Relaxed structures: HfRh6Si4

One point defect at a time was put into HfRh6Si4: Si vacancy (9-fold site); Rh-on-Si antisite (9-fold site). The perfect cell has 33 atoms. Its lattice was held, and the atoms relaxed.

HfRh6Si4 (P-6m2), relaxed in r2SCAN+SOC:
{"group": "P-6m2", "cell": {"a": 6.941, "c": 3.691}, "sites": [["Hf", "1a", 0, 0, 0], ["Rh", "3j", 0.5327, 0.0654, 0], ["Rh", "3k", 0.1942, 0.3885, 0.5], ["Si", "1c", "1/3", "2/3", 0], ["Si", "3k", 0.3955, 0.1977, 0.5]]}

A neutral Si vacancy (9-fold site) in HfRh6Si4 (P-6m2), 33-atom cell, relaxed in r2SCAN:
{"group": "R32", "cell": {"a": 12.026, "c": 11.068}, "sites": [["Hf", "9d", 0, 0.6639, 0], ["Rh", "9d", 0, 0.204, 0], ["Rh", "9e", 0, 0.8615, 0.5], ["Rh", "18f", 0.0006, 0.8615, 0.8432], ["Rh", "18f", 0.0023, 0.1986, 0.3315], ["Si", "6c", 0, 0, 0.3262], ["Si", "9e", 0, 0.4688, 0.5], ["Si", "18f", 0.0001, 0.469, 0.1685]]}

A neutral Si vacancy (9-fold site) in HfRh6Si4 (P-6m2), 33-atom cell, relaxed in PBEsol:
{"group": "R32", "cell": {"a": 11.984, "c": 11.034}, "sites": [["Hf", "9e", 0, 0.6632, 0.5], ["Rh", "9d", 0, 0.862, 0], ["Rh", "9e", 0, 0.2037, 0.5], ["Rh", "18f", 0.0005, 0.8625, 0.3443], ["Rh", "18f", 0.0022, 0.1986, 0.8315], ["Si", "6c", 0, 0, 0.1741], ["Si", "9d", 0, 0.4695, 0], ["Si", "18f", 0, 0.4692, 0.6685]]}

A neutral Si vacancy (9-fold site) in HfRh6Si4 (P-6m2), 33-atom cell, relaxed in r2SCAN+SOC:
{"group": "R32", "cell": {"a": 12.022, "c": 11.072}, "sites": [["Hf", "9e", 0, 0.6638, 0.5], ["Rh", "9d", 0, 0.8615, 0], ["Rh", "9e", 0, 0.2039, 0.5], ["Rh", "18f", 0.0006, 0.8615, 0.3432], ["Rh", "18f", 0.0024, 0.1986, 0.8316], ["Si", "6c", 0, 0, 0.1738], ["Si", "9d", 0, 0.4688, 0], ["Si", "18f", 0.0001, 0.469, 0.6685]]}

A neutral Rh-on-Si antisite (9-fold site) in HfRh6Si4 (P-6m2), 33-atom cell, relaxed in r2SCAN:
{"group": "R32", "cell": {"a": 12.026, "c": 11.068}, "sites": [["Hf", "9d", 0, 0.6655, 0], ["Rh", "3a", 0, 0, 0], ["Rh", "9d", 0, 0.2009, 0], ["Rh", "9e", 0, 0.8625, 0.5], ["Rh", "18f", 0, 0.1989, 0.3324], ["Rh", "18f", 0.0012, 0.8548, 0.1689], ["Si", "6c", 0, 0, 0.3325], ["Si", "9e", 0, 0.4685, 0.5], ["Si", "18f", 0.0037, 0.4711, 0.166]]}

A neutral Rh-on-Si antisite (9-fold site) in HfRh6Si4 (P-6m2), 33-atom cell, relaxed in PBEsol:
{"group": "R32", "cell": {"a": 11.984, "c": 11.034}, "sites": [["Hf", "9e", 0, 0.6665, 0.5], ["Rh", "3b", 0, 0, 0.5], ["Rh", "9d", 0, 0.8626, 0], ["Rh", "9e", 0, 0.2012, 0.5], ["Rh", "18f", 0.0002, 0.1992, 0.1672], ["Rh", "18f", 0.0011, 0.8561, 0.6691], ["Si", "6c", 0, 0, 0.1671], ["Si", "9d", 0, 0.4687, 0], ["Si", "18f", 0.0031, 0.471, 0.6657]]}

A neutral Rh-on-Si antisite (9-fold site) in HfRh6Si4 (P-6m2), 33-atom cell, relaxed in r2SCAN+SOC:
{"group": "R32", "cell": {"a": 12.022, "c": 11.072}, "sites": [["Hf", "9e", 0, 0.6653, 0.5], ["Rh", "3b", 0, 0, 0.5], ["Rh", "9d", 0, 0.8626, 0], ["Rh", "9e", 0, 0.2009, 0.5], ["Rh", "18f", 0.0001, 0.199, 0.8324], ["Rh", "18f", 0.0012, 0.8547, 0.6689], ["Si", "6c", 0, 0, 0.1676], ["Si", "9d", 0, 0.4686, 0], ["Si", "18f", 0.0037, 0.4711, 0.666]]}
